Relaxed structures: P-1 HfZrO4(101) [baddeleyite (-101)] on P4/mmm K2PdCl4(201)

2 cells of HfZrO4(101) on 1 of K2PdCl4(201), with [10-1] along [010]; the film is strained by +4.0% and +2.5% in the plane and −3.4% along its normal. The learned potential PET-MAD placed the film on the substrate, for up to three pairs of terminations. DFT then relaxed up to 6 Å on each side of the interface, with the rest of the substrate held and the rest of the film rigid, and the same atoms of each slab alone.

The interface (28 Cl, 20 Hf, 14 K, 80 O, 7 Pd and 20 Zr atoms), relaxed in r2SCAN+rVV10:
169
Lattice="7.0043 0 0 0 10.6497 0 0 0 51.84" pbc="T T F"
Cl 1.611 6.538 6.562
Cl 5.38 6.551 6.552
K 3.489 8.86 6.578
Pd 6.997 7.605 7.802
Cl 1.645 8.732 9.011
Cl 5.345 8.733 9.01
K 3.499 5.928 9.095
Cl 1.648 3.355 9.275
Cl 5.353 3.358 9.274
K 7.002 0.776 9.361
Pd 7.003 4.454 10.477
Cl 1.641 5.568 11.691
Cl 5.361 5.569 11.691
K 3.499 2.986 11.84
K -0.001 8.268 11.809
Cl 1.649 0.345 11.939
Cl 5.352 0.351 11.938
Pd 0 1.436 13.154
Cl 1.637 2.513 14.387
Cl 5.367 2.513 14.387
K 0 5.25 14.473
K 3.502 10.575 14.473
Cl 1.637 7.988 14.559
Cl 5.367 7.988 14.559
Pd 0 9.064 15.792
Cl 1.637 10.141 17.025
Cl 5.367 10.141 17.025
K 0 2.229 17.111
K 3.502 7.554 17.111
Cl 1.637 4.966 17.197
Cl 5.367 4.966 17.197
Pd 0 6.043 18.43
Cl 5.351 7.133 19.63
Cl 1.638 7.109 19.666
K 3.529 4.515 19.76
K 0.01 9.857 19.81
Cl 5.36 1.94 19.911
Cl 1.617 1.954 19.873
Pd 6.993 3.037 21.123
Cl 1.664 4.151 22.288
K 6.874 6.781 22.27
K 3.408 1.282 22.421
Cl 5.358 4.089 22.379
Cl 5.326 9.506 22.473
Cl 1.58 9.283 22.579
Pd 7 10.454 23.773
Cl 5.443 1.251 24.756
Cl 1.697 0.637 25.055
K 1.496 3.852 25.298
O 3.242 2.297 26.596
O 3.25 6.547 26.754
Hf 5.132 1.727 27.282
O 0.233 2.74 27.315
O 0.068 8.029 27.261
O 6.783 5.534 27.549
O 6.692 0.299 27.593
Hf 5.122 6.886 27.577
Hf 1.767 1.422 27.677
Hf 1.527 6.742 27.771
O 3.845 0.607 28.322
O 4.867 8.706 28.293
O 5 3.394 28.39
Zr 6.907 9.396 28.879
Zr 0.023 3.913 29.053
O 2.039 8.16 29.13
O 2.062 2.823 29.208
O 4.43 6.193 29.216
O 1.604 0.07 29.346
O 1.724 5.384 29.306
Zr 3.57 9.652 29.587
Zr 3.683 4.282 29.687
O 6.826 2.173 30.246
O 6.833 7.52 30.191
O 5.59 10.225 30.245
O 5.76 4.637 30.511
Hf 1.796 1.619 30.989
Hf 1.796 6.961 31
O 3.894 2.689 31.096
O 3.861 8.045 31.115
O 3.351 0.187 31.346
Hf 5.437 6.509 31.334
O 3.314 5.449 31.416
Hf 5.458 1.218 31.461
O 0.456 0.542 32.068
O 0.456 5.867 32.068
O 1.67 3.209 32.25
O 1.67 8.534 32.25
Zr 3.662 3.871 32.907
Zr 3.662 9.196 32.907
O 5.736 2.784 33.042
O 5.736 8.109 33.042
O 5.209 0.057 33.227
O 5.209 5.381 33.227
Zr 0.276 4.298 33.363
Zr 0.276 9.623 33.363
O 2.266 4.959 34.015
O 2.266 10.284 34.015
O 3.481 2.297 34.195
O 3.481 7.622 34.195
Hf 5.488 1.618 34.808
Hf 5.488 6.942 34.808
O 0.564 2.688 34.955
O 0.564 8.013 34.955
O 0.017 0.144 35.15
O 0.017 5.469 35.15
Hf 2.092 1.211 35.295
Hf 2.092 6.536 35.295
O 4.099 0.529 35.903
O 4.099 5.854 35.903
O 5.314 3.196 36.085
O 5.314 8.521 36.085
Zr 0.302 3.858 36.742
Zr 0.302 9.183 36.742
O 2.375 2.771 36.877
O 2.375 8.096 36.877
O 1.849 0.044 37.062
O 1.849 5.368 37.062
Zr 3.92 4.285 37.198
Zr 3.92 9.61 37.198
O 5.91 4.946 37.849
O 5.91 10.271 37.849
O 0.12 2.284 38.03
O 0.12 7.609 38.03
Hf 2.128 1.605 38.643
Hf 2.128 6.929 38.643
O 4.208 2.675 38.79
O 4.208 8 38.79
O 3.661 0.131 38.985
O 3.661 5.455 38.985
Hf 5.736 1.198 39.13
Hf 5.736 6.523 39.13
O 0.739 0.516 39.738
O 0.739 5.84 39.738
O 1.954 3.183 39.92
O 1.954 8.508 39.92
O 6.072 2.754 40.604
O 6.072 8.079 40.604
Zr 3.963 3.785 40.681
Zr 3.963 9.11 40.681
O 5.551 0.045 40.899
O 5.551 5.37 40.899
Zr 0.589 4.259 40.99
Zr 0.589 9.584 40.99
O 3.635 1.918 41.552
O 3.635 7.243 41.552
O 2.551 4.745 41.895
O 2.551 10.07 41.895
Hf 5.737 1.582 42.337
Hf 5.737 6.907 42.337
O 0.658 2.643 42.725
O 0.658 7.967 42.725
O 5.015 3.522 42.801
O 5.015 8.847 42.801
O 0.338 0.155 42.859
O 0.338 5.48 42.859
Hf 2.387 1.271 43.035
Hf 2.387 6.596 43.035
O 4.495 0.8 43.734
O 4.495 6.124 43.734
Zr 0.827 4.027 44.271
Zr 0.827 9.351 44.271
O 2.626 2.842 44.423
Zr 4.253 4.228 44.419
O 2.626 8.167 44.423
Zr 4.253 9.553 44.419
O 2.279 0.018 44.721
O 2.279 5.343 44.721
O 6.098 3.96 45.276
O 6.098 9.284 45.276

The strained slab of P-1 HfZrO4(101) [baddeleyite (-101)] alone (20 Hf, 80 O and 20 Zr atoms), relaxed in r2SCAN+rVV10:
120
Lattice="7.0043 0 0 0 10.6497 0 0 0 32" pbc="T T F"
O 3.316 1.323 6.77
O 3.316 6.648 6.77
O 0.103 2.702 7.288
O 0.103 8.027 7.288
O 6.776 0.226 7.577
Hf 5.153 1.594 7.595
O 6.776 5.551 7.578
Hf 5.153 6.919 7.595
Hf 1.561 1.396 7.728
Hf 1.561 6.721 7.728
O 4.906 3.484 8.259
O 4.906 8.809 8.259
Zr 0.002 3.965 8.979
Zr 0.002 9.289 8.979
O 2.052 2.821 9.127
O 2.052 8.146 9.127
O 4.448 0.897 9.232
O 4.448 6.222 9.232
O 1.755 0.041 9.265
O 1.755 5.366 9.265
Zr 3.672 4.271 9.658
Zr 3.672 9.596 9.658
O 6.856 2.095 10.111
O 6.856 7.42 10.111
O 5.761 4.587 10.471
O 5.761 9.912 10.471
Hf 1.809 1.607 10.981
Hf 1.809 6.932 10.981
O 3.856 2.701 11.08
O 3.856 8.025 11.08
Hf 5.437 1.15 11.318
Hf 5.437 6.475 11.318
O 3.322 0.132 11.394
O 3.322 5.456 11.394
O 0.45 0.528 12.031
O 0.45 5.853 12.031
O 1.665 3.196 12.213
O 1.665 8.521 12.213
Zr 3.657 3.857 12.87
Zr 3.657 9.182 12.87
O 5.73 2.77 13.005
O 5.73 8.095 13.005
O 5.204 0.043 13.19
O 5.204 5.368 13.19
Zr 0.271 4.284 13.326
Zr 0.271 9.609 13.326
O 2.261 4.945 13.978
O 2.261 10.27 13.978
O 3.475 2.284 14.158
O 3.475 7.608 14.158
Hf 5.483 1.604 14.771
Hf 5.483 6.929 14.771
O 0.558 2.675 14.918
O 0.558 8 14.918
O 0.012 0.13 15.113
O 0.012 5.455 15.113
Hf 2.087 1.198 15.258
Hf 2.087 6.523 15.258
O 4.094 0.515 15.866
O 4.094 5.84 15.866
O 5.309 3.183 16.048
O 5.309 8.507 16.048
Zr 0.297 3.844 16.705
Zr 0.297 9.169 16.705
O 2.37 2.757 16.84
O 2.37 8.082 16.84
O 1.843 0.03 17.025
O 1.843 5.355 17.025
Zr 3.915 4.271 17.161
Zr 3.915 9.596 17.161
O 5.904 4.932 17.813
O 5.904 10.257 17.813
O 0.115 2.271 17.993
O 0.115 7.595 17.993
Hf 2.123 1.591 18.606
Hf 2.123 6.916 18.606
O 4.202 2.662 18.753
O 4.202 7.987 18.753
O 3.656 0.117 18.948
O 3.656 5.442 18.948
Hf 5.731 1.185 19.093
Hf 5.731 6.51 19.093
O 0.734 0.502 19.701
O 0.734 5.827 19.701
O 1.948 3.17 19.883
O 1.948 8.494 19.883
O 6.067 2.741 20.567
Zr 3.957 3.772 20.644
O 6.067 8.066 20.567
Zr 3.957 9.097 20.644
O 5.545 0.032 20.862
O 5.545 5.357 20.862
Zr 0.584 4.245 20.954
Zr 0.584 9.57 20.954
O 3.63 1.905 21.515
O 3.63 7.23 21.515
O 2.545 4.731 21.858
O 2.545 10.056 21.858
Hf 5.731 1.569 22.3
Hf 5.731 6.894 22.3
O 0.652 2.629 22.688
O 0.652 7.954 22.688
O 0.332 0.141 22.822
O 5.01 3.509 22.764
O 0.332 5.466 22.822
O 5.01 8.833 22.764
Hf 2.382 1.257 22.999
Hf 2.382 6.582 22.999
O 4.49 0.786 23.697
O 4.49 6.111 23.697
Zr 0.822 4.013 24.234
Zr 0.822 9.338 24.234
O 2.621 2.829 24.386
Zr 4.248 4.215 24.382
O 2.621 8.153 24.386
Zr 4.248 9.539 24.382
O 2.274 0.005 24.684
O 2.274 5.33 24.684
O 6.093 3.946 25.24
O 6.093 9.271 25.24

The interface (28 Cl, 20 Hf, 14 K, 80 O, 7 Pd and 20 Zr atoms), relaxed in r2SCAN+rVV10:
169
Lattice="7.0043 0 0 0 10.6497 0 0 0 51.84" pbc="T T F"
Cl 1.611 6.538 6.56
Cl 5.38 6.551 6.55
K 3.489 8.86 6.576
Pd 6.997 7.605 7.8
Cl 1.645 8.732 9.009
Cl 5.345 8.733 9.008
K 3.499 5.928 9.093
Cl 1.648 3.355 9.273
Cl 5.353 3.358 9.272
K 7.002 0.776 9.359
Pd 7.003 4.454 10.475
Cl 1.641 5.568 11.688
Cl 5.361 5.569 11.689
K 3.499 2.986 11.838
K -0.001 8.268 11.807
Cl 1.649 0.345 11.937
Cl 5.352 0.351 11.935
Pd 0 1.436 13.152
Cl 1.637 2.513 14.385
Cl 5.367 2.513 14.385
K 0 5.25 14.471
K 3.502 10.575 14.471
Cl 1.637 7.988 14.557
Cl 5.367 7.988 14.557
Pd 0 9.064 15.79
Cl 1.637 10.141 17.023
Cl 5.367 10.141 17.023
K 0 2.229 17.109
K 3.502 7.554 17.109
Cl 1.637 4.966 17.195
Cl 5.367 4.966 17.195
Pd 0 6.043 18.428
Cl 5.361 7.134 19.638
Cl 1.642 7.119 19.65
K 3.55 4.545 19.772
K 0 9.882 19.787
Cl 1.644 1.991 19.859
Cl 5.397 2.001 19.944
Pd 0.051 3.077 21.146
Cl 1.741 4.168 22.314
K 6.956 6.843 22.275
K 3.419 1.328 22.412
Cl 5.312 9.508 22.431
Cl 5.452 4.131 22.45
Cl 1.588 9.377 22.492
Pd 6.987 10.506 23.697
Cl 5.415 1.24 24.739
Cl 1.659 0.739 24.965
K 0.542 3.712 25.087
O 3.25 6.931 26.439
O 3.229 2.208 26.644
Zr 5.107 1.587 27.334
O 0.167 7.943 27.339
O 0.167 2.643 27.364
O 6.753 5.437 27.449
Zr 5.101 6.861 27.404
O 6.695 0.156 27.6
Zr 1.746 1.33 27.677
Zr 1.712 6.667 27.73
O 3.769 0.362 28.225
O 4.958 3.181 28.54
O 4.921 8.508 28.469
O 3.9 5.898 28.612
Hf 6.94 9.282 28.933
Hf 6.965 3.894 29.009
O 2.062 2.764 29.226
O 2.069 8.103 29.181
O 1.556 5.305 29.387
O 1.569 10.642 29.425
Hf 3.572 9.59 29.64
Hf 3.593 4.232 29.683
O 5.583 10.258 30.208
O 5.651 4.87 30.292
O 6.824 7.588 30.344
O 6.83 2.267 30.369
Zr 1.787 1.603 31.05
Zr 1.78 6.937 31.051
O 3.887 2.686 31.187
O 3.875 8.017 31.175
O 3.357 0.111 31.382
O 3.339 5.415 31.403
Zr 5.46 1.193 31.494
Zr 5.457 6.518 31.475
O 0.447 0.522 32.159
O 0.447 5.846 32.159
O 1.661 3.183 32.34
O 1.661 8.508 32.34
Hf 3.669 3.863 32.953
Hf 3.669 9.188 32.953
O 5.749 2.792 33.1
O 5.749 8.117 33.1
O 5.202 0.012 33.294
O 5.202 5.337 33.294
Hf 0.273 4.269 33.44
Hf 0.273 9.594 33.44
O 2.28 4.952 34.048
O 2.28 10.277 34.048
O 3.495 2.284 34.229
O 3.495 7.609 34.229
Zr 5.487 1.623 34.886
Zr 5.487 6.948 34.886
O 0.556 2.71 35.022
O 0.556 8.035 35.022
O 0.029 0.112 35.206
O 0.029 5.437 35.206
Zr 2.1 1.196 35.342
Zr 2.1 6.521 35.342
O 4.09 0.535 35.994
O 4.09 5.86 35.994
O 5.305 3.197 36.175
O 5.305 8.521 36.175
Hf 0.308 3.876 36.788
Hf 0.308 9.201 36.788
O 2.388 2.805 36.935
O 2.388 8.13 36.935
O 1.842 0.025 37.129
O 1.842 5.35 37.129
Hf 3.917 4.282 37.275
Hf 3.917 9.607 37.275
O 5.924 4.965 37.883
O 5.924 10.29 37.883
O 0.134 2.298 38.064
O 0.134 7.622 38.064
Zr 2.126 1.636 38.721
Zr 2.126 6.961 38.721
O 4.199 2.723 38.857
O 4.199 8.048 38.857
O 3.673 0.125 39.041
O 3.673 5.45 39.041
Zr 5.744 1.209 39.177
Zr 5.744 6.534 39.177
O 0.73 0.548 39.829
O 0.73 5.873 39.829
O 1.944 3.21 40.009
O 1.944 8.534 40.009
O 6.075 2.813 40.654
Hf 3.961 3.823 40.735
O 6.075 8.138 40.654
Hf 3.961 9.147 40.735
O 5.547 0.058 40.963
O 5.547 5.383 40.963
Hf 0.584 4.286 41.069
Hf 0.584 9.611 41.069
O 3.631 1.937 41.576
O 3.631 7.262 41.576
O 2.542 4.775 41.931
O 2.542 10.1 41.931
Zr 5.723 1.622 42.394
Zr 5.723 6.946 42.394
O 0.642 2.712 42.783
O 4.947 3.575 42.816
O 0.642 8.037 42.783
O 4.947 8.899 42.816
O 0.34 0.171 42.922
O 0.34 5.496 42.922
Zr 2.383 1.313 43.067
Zr 2.383 6.638 43.067
O 4.491 0.838 43.801
O 4.491 6.163 43.801
Hf 0.832 4.065 44.326
Hf 0.832 9.39 44.326
O 2.617 2.896 44.483
Hf 4.237 4.27 44.459
O 2.617 8.221 44.483
Hf 4.237 9.595 44.459
O 2.289 0.051 44.764
O 2.289 5.376 44.764
O 6.078 3.979 45.279
O 6.078 9.303 45.279

The strained slab of P-1 HfZrO4(101) [baddeleyite (-101)] alone (20 Hf, 80 O and 20 Zr atoms), relaxed in r2SCAN+rVV10:
120
Lattice="7.0043 0 0 0 10.6497 0 0 0 32" pbc="T T F"
O 3.304 1.317 6.765
O 3.304 6.642 6.765
O 0.113 2.689 7.339
O 0.113 8.014 7.339
O 6.77 0.191 7.636
Zr 5.142 1.572 7.628
O 6.77 5.516 7.636
Zr 5.142 6.897 7.628
Zr 1.57 1.372 7.769
Zr 1.57 6.697 7.769
O 4.908 3.471 8.322
O 4.908 8.796 8.322
Hf 0.004 3.943 9.017
Hf 0.004 9.268 9.017
O 4.382 0.866 9.248
O 2.061 2.822 9.185
O 4.382 6.191 9.248
O 2.061 8.147 9.185
O 1.74 5.313 9.322
O 1.74 10.638 9.322
Hf 3.664 4.25 9.711
Hf 3.664 9.574 9.711
O 6.851 2.092 10.149
O 6.851 7.416 10.149
O 5.765 4.592 10.493
O 5.765 9.917 10.493
Zr 1.806 1.597 11.055
O 3.855 2.711 11.141
Zr 1.806 6.922 11.055
O 3.855 8.036 11.141
O 3.329 0.093 11.444
Zr 5.437 1.133 11.371
O 3.329 5.418 11.444
Zr 5.437 6.458 11.371
O 0.442 0.523 12.119
O 0.442 5.848 12.119
O 1.657 3.185 12.299
O 1.657 8.51 12.299
Hf 3.665 3.865 12.913
Hf 3.665 9.19 12.913
O 5.744 2.794 13.059
O 5.744 8.119 13.059
O 5.198 0.014 13.254
O 5.198 5.339 13.254
Hf 0.268 4.271 13.399
Hf 0.268 9.596 13.399
O 2.276 4.954 14.007
O 2.276 10.278 14.007
O 3.49 2.286 14.189
O 3.49 7.611 14.189
Zr 5.482 1.625 14.846
Zr 5.482 6.949 14.846
O 0.551 2.712 14.981
O 0.551 8.037 14.981
O 0.025 0.114 15.166
O 0.025 5.439 15.166
Zr 2.096 1.198 15.302
Zr 2.096 6.522 15.302
O 4.086 0.536 15.954
O 4.086 5.861 15.954
O 5.3 3.198 16.134
O 5.3 8.523 16.134
Hf 0.304 3.878 16.747
Hf 0.304 9.203 16.747
O 2.384 2.807 16.894
O 2.384 8.132 16.894
O 1.837 0.027 17.089
O 1.837 5.352 17.089
Hf 3.912 4.284 17.234
Hf 3.912 9.609 17.234
O 5.919 4.967 17.842
O 5.919 10.292 17.842
O 0.13 2.299 18.024
O 0.13 7.624 18.024
Zr 2.122 1.638 18.681
Zr 2.122 6.962 18.681
O 4.195 2.725 18.816
O 4.195 8.049 18.816
O 3.669 0.127 19.001
O 3.669 5.452 19.001
Zr 5.74 1.211 19.137
Zr 5.74 6.535 19.137
O 0.726 0.55 19.789
O 0.726 5.875 19.789
O 1.94 3.211 19.969
O 1.94 8.536 19.969
O 6.07 2.815 20.613
O 6.07 8.14 20.613
Hf 3.957 3.824 20.695
Hf 3.957 9.149 20.695
O 5.543 0.06 20.922
O 5.543 5.385 20.922
Hf 0.58 4.287 21.029
Hf 0.58 9.612 21.029
O 3.627 1.939 21.536
O 3.627 7.264 21.536
O 2.538 4.777 21.891
O 2.538 10.102 21.891
Zr 5.718 1.623 22.353
Zr 5.718 6.948 22.353
O 0.638 2.714 22.742
O 0.638 8.039 22.742
O 4.943 3.576 22.775
O 4.943 8.901 22.775
O 0.336 0.173 22.881
O 0.336 5.498 22.881
Zr 2.378 1.315 23.027
Zr 2.378 6.639 23.027
O 4.487 0.84 23.761
O 4.487 6.165 23.761
Hf 0.828 4.067 24.286
Hf 0.828 9.392 24.286
O 2.613 2.898 24.442
Hf 4.233 4.272 24.419
O 2.613 8.223 24.442
Hf 4.233 9.597 24.419
O 2.285 0.053 24.723
O 2.285 5.378 24.723
O 6.073 3.98 25.239
O 6.073 9.305 25.239
